Relaxed structures: Na2CdBr4

In Na2CdBr4, one Na atom in 8 was replaced by Rb or Pb. All runs used one cell of 28 atoms, in which the atoms and the lattice relaxed.

Na2CdBr4 (Cmmm), relaxed in r2SCAN+rVV10 (our DFT code):
{"group": "Cmmm", "cell": {"a": 8.311, "b": 11.689, "c": 4.069}, "sites": [["Br", "4g", 0.2327, 0.5, 0], ["Br", "4j", 0, 0.2618, 0.5], ["Cd", "2c", 0, 0.5, 0.5], ["Na", "4e", 0.25, 0.25, 0]]}

Na2CdBr4 (Cmmm), relaxed in LDA (CP2K):
{"group": "Cmmm", "cell": {"a": 8.203, "b": 11.542, "c": 4.023}, "sites": [["Br", "4g", 0.2341, 0.5, 0], ["Br", "4j", 0, 0.2605, 0.5], ["Cd", "2c", 0, 0.5, 0.5], ["Na", "4e", 0.25, 0.25, 0]]}

Rb substituting for Na in Na2CdBr4 (Cmmm), 1 in 8, relaxed in r2SCAN (our DFT code):
{"group": "C2/m", "cell": {"a": 14.579, "b": 16.557, "c": 8.708, "beta": 124.2}, "sites": [["Br", "4i", 0.234, 0.5, 0.6884], ["Br", "4i", 0.2483, 0, 0.7306], ["Br", "8j", 0.0148, 0.3754, 0.2589], ["Br", "8j", 0.0228, 0.1331, 0.2936], ["Br", "8j", 0.2498, 0.2448, 0.2765], ["Cd", "8j", 0.2465, 0.3734, 0.483], ["Na", "2b", 0, 0.5, 0], ["Na", "2c", 0, 0, 0.5], ["Na", "2d", 0, 0.5, 0.5], ["Na", "4g", 0, 0.2496, 0], ["Na", "4h", 0, 0.2589, 0.5], ["Rb", "2a", 0, 0, 0]]}

Rb substituting for Na in Na2CdBr4 (Cmmm), 1 in 8, relaxed in PBEsol (our DFT code):
{"group": "C2/m", "cell": {"a": 14.551, "b": 16.399, "c": 8.715, "beta": 124.39}, "sites": [["Br", "4i", 0.2347, 0.5, 0.6875], ["Br", "4i", 0.2485, 0, 0.7276], ["Br", "8j", 0.016, 0.3753, 0.26], ["Br", "8j", 0.0237, 0.1328, 0.2938], ["Br", "8j", 0.2497, 0.2448, 0.2792], ["Cd", "8j", 0.2466, 0.3735, 0.4837], ["Na", "2b", 0, 0.5, 0], ["Na", "2c", 0, 0, 0.5], ["Na", "2d", 0, 0.5, 0.5], ["Na", "4g", 0, 0.2496, 0], ["Na", "4h", 0, 0.2587, 0.5], ["Rb", "2a", 0, 0, 0]]}

Rb substituting for Na in Na2CdBr4 (Cmmm), 1 in 8, relaxed in r2SCAN+rVV10 (our DFT code):
{"group": "C2/m", "cell": {"a": 14.372, "b": 16.419, "c": 8.56, "beta": 124.04}, "sites": [["Br", "4i", 0.234, 0.5, 0.6917], ["Br", "4i", 0.2481, 0, 0.7355], ["Br", "8j", 0.0124, 0.3756, 0.2562], ["Br", "8j", 0.0204, 0.1337, 0.2914], ["Br", "8j", 0.2498, 0.2446, 0.272], ["Cd", "8j", 0.2466, 0.3733, 0.4823], ["Na", "2b", 0, 0.5, 0], ["Na", "2c", 0, 0, 0.5], ["Na", "2d", 0, 0.5, 0.5], ["Na", "4g", 0, 0.2489, 0], ["Na", "4h", 0, 0.26, 0.5], ["Rb", "2a", 0, 0, 0]]}

Rb substituting for Na in Na2CdBr4 (Cmmm), 1 in 8, relaxed in LDA (CP2K):
{"group": "C2/m", "cell": {"a": 14.175, "b": 16.22, "c": 8.456, "beta": 123.91}, "sites": [["Br", "4i", 0.2343, 0.5, 0.6927], ["Br", "4i", 0.2482, 0, 0.7367], ["Br", "8j", 0.0113, 0.3755, 0.2548], ["Br", "8j", 0.0195, 0.1334, 0.2908], ["Br", "8j", 0.2497, 0.2558, 0.7283], ["Cd", "8j", 0.2463, 0.3733, 0.4815], ["Na", "2b", 0, 0.5, 0], ["Na", "2c", 0, 0, 0.5], ["Na", "2d", 0, 0.5, 0.5], ["Na", "4g", 0, 0.2479, 0], ["Na", "4h", 0, 0.2599, 0.5], ["Rb", "2a", 0, 0, 0]]}

Pb substituting for Na in Na2CdBr4 (Cmmm), 1 in 8, relaxed in r2SCAN (our DFT code):
{"group": "C2/m", "cell": {"a": 14.564, "b": 16.819, "c": 8.499, "beta": 125.35}, "sites": [["Br", "4i", 0.2472, 0.5, 0.7245], ["Br", "4i", 0.2478, 0, 0.7226], ["Br", "8j", 0.0074, 0.3763, 0.2567], ["Br", "8j", 0.0075, 0.1271, 0.2604], ["Br", "8j", 0.2497, 0.2527, 0.7272], ["Cd", "8j", 0.2444, 0.3725, 0.4866], ["Na", "2b", 0, 0.5, 0], ["Na", "2c", 0, 0, 0.5], ["Na", "2d", 0, 0.5, 0.5], ["Na", "4g", 0, 0.254, 0], ["Na", "4h", 0, 0.2559, 0.5], ["Pb", "2a", 0, 0, 0]]}

Pb substituting for Na in Na2CdBr4 (Cmmm), 1 in 8, relaxed in PBEsol (our DFT code):
{"group": "C2/m", "cell": {"a": 14.549, "b": 16.665, "c": 8.499, "beta": 125.62}, "sites": [["Br", "4i", 0.2479, 0, 0.7191], ["Br", "4i", 0.2481, 0.5, 0.7233], ["Br", "8j", 0.0087, 0.3764, 0.2584], ["Br", "8j", 0.0088, 0.1267, 0.2602], ["Br", "8j", 0.2496, 0.2524, 0.7243], ["Cd", "8j", 0.2447, 0.3727, 0.4881], ["Na", "2b", 0, 0.5, 0], ["Na", "2c", 0, 0, 0.5], ["Na", "2d", 0, 0.5, 0.5], ["Na", "4g", 0, 0.2541, 0], ["Na", "4h", 0, 0.2557, 0.5], ["Pb", "2a", 0, 0, 0]]}

Pb substituting for Na in Na2CdBr4 (Cmmm), 1 in 8, relaxed in r2SCAN+rVV10 (our DFT code):
{"group": "C2/m", "cell": {"a": 14.351, "b": 16.666, "c": 8.353, "beta": 125.12}, "sites": [["Br", "4i", 0.2459, 0.5, 0.7268], ["Br", "4i", 0.2479, 0, 0.7289], ["Br", "8j", 0.0049, 0.3763, 0.2538], ["Br", "8j", 0.0056, 0.1279, 0.2605], ["Br", "8j", 0.2498, 0.2532, 0.7326], ["Cd", "8j", 0.2442, 0.3724, 0.4852], ["Na", "2b", 0, 0.5, 0], ["Na", "2c", 0, 0, 0.5], ["Na", "2d", 0, 0.5, 0.5], ["Na", "4g", 0, 0.2536, 0], ["Na", "4h", 0, 0.2563, 0.5], ["Pb", "2a", 0, 0, 0]]}

Pb substituting for Na in Na2CdBr4 (Cmmm), 1 in 8, relaxed in LDA (CP2K):
{"group": "C2/m", "cell": {"a": 14.128, "b": 16.466, "c": 8.214, "beta": 124.99}, "sites": [["Br", "4i", 0.2469, 0.5, 0.729], ["Br", "4i", 0.2481, 0, 0.7317], ["Br", "8j", 0.0032, 0.3766, 0.2524], ["Br", "8j", 0.0042, 0.1275, 0.2582], ["Br", "8j", 0.2495, 0.2533, 0.7343], ["Cd", "8j", 0.2446, 0.3727, 0.4856], ["Na", "2b", 0, 0.5, 0], ["Na", "2c", 0, 0, 0.5], ["Na", "2d", 0, 0.5, 0.5], ["Na", "4g", 0, 0.2538, 0], ["Na", "4h", 0, 0.2567, 0.5], ["Pb", "2a", 0, 0, 0]]}
